Crystal record: K2SrO2 (P-3m1)

K2SrO2 was built from Na2SrO2 (P-3m1; itself a constructed crystal) by replacing Na by K.

How was it computed?
Quantum ESPRESSO relaxed the cell in PBEsol, with GBRV 1.5 ultrasoft PBEsol pseudopotentials, cutoffs of 45 Ry for the orbitals and 360 Ry for the density, and Gaussian smearing of 0.02 eV. That geometry also served for the hybrid HSE06 (VASP). A copy was also relaxed with the machine-learned potential SevenNet-l3i5.

Computing times, on virtual CPUs of a shared AMD EPYC server
Method | k-points | One run
PBEsol (Quantum ESPRESSO) | 7×7×4 | 2.6 min on 1 CPU
mBEEF (VASP) | 7×7×4 | not given
B1WC (VASP) | 4×4×2 | not given
HSE06 (VASP) | 4×4×2 | not given
SevenNet-l3i5 | n/a | 1 s on 1 CPU
One run is the wall time to compute the 5-atom cell from scratch, at fixed geometry with those k-points, plus any analysis of its bands, orbitals and charges, which differs between methods.

The cell's proportions changed by 44% as it relaxed. Relaxed with PBEsol (VASP) in place of PBEsol (Quantum ESPRESSO), this cell has proportions that differ by 6%, so its geometry is uncertain.

Where are the atoms?
{"space_group": "P-3m1 (No. 164)", "abc_angstrom": [3.787, 3.787, 8.987], "angles": [90, 90, 120], "sites": [["O", "2d", 0.6667, 0.3333, 0.1567], ["K", "2d", 0.3333, 0.6667, 0.2988], ["Sr", "1a", 0, 0, 0]]}

What is known of its stability?
At 0 K, PBEsol finds no imaginary vibration at the zone centre, though SevenNet-l3i5 finds almost no stiffness against one strain.

What does the calculation predict?
Band gap (eV): PBEsol gives 0.52, HSE06 gives 1.43
Formation energy (eV/atom): PBEsol gives −1.701, SevenNet-l3i5 gives −1.690
Volume per atom (Å³): PBEsol gives 22.33, SevenNet-l3i5 gives 25.91
Highest TO phonon at Γ (cm⁻¹): PBEsol gives 366, SevenNet-l3i5 gives 372

In PBEsol the valence edge is mainly O p. In VASP, PBEsol gives a band gap of 0.19 eV and a volume per atom of 23.75 Å³. Local-orbital PBEsol+D3 in the program SIESTA has no result, as it relaxes the crystal to another structure. r2SCAN in the program VASP has no result, as it relaxes the crystal to another structure.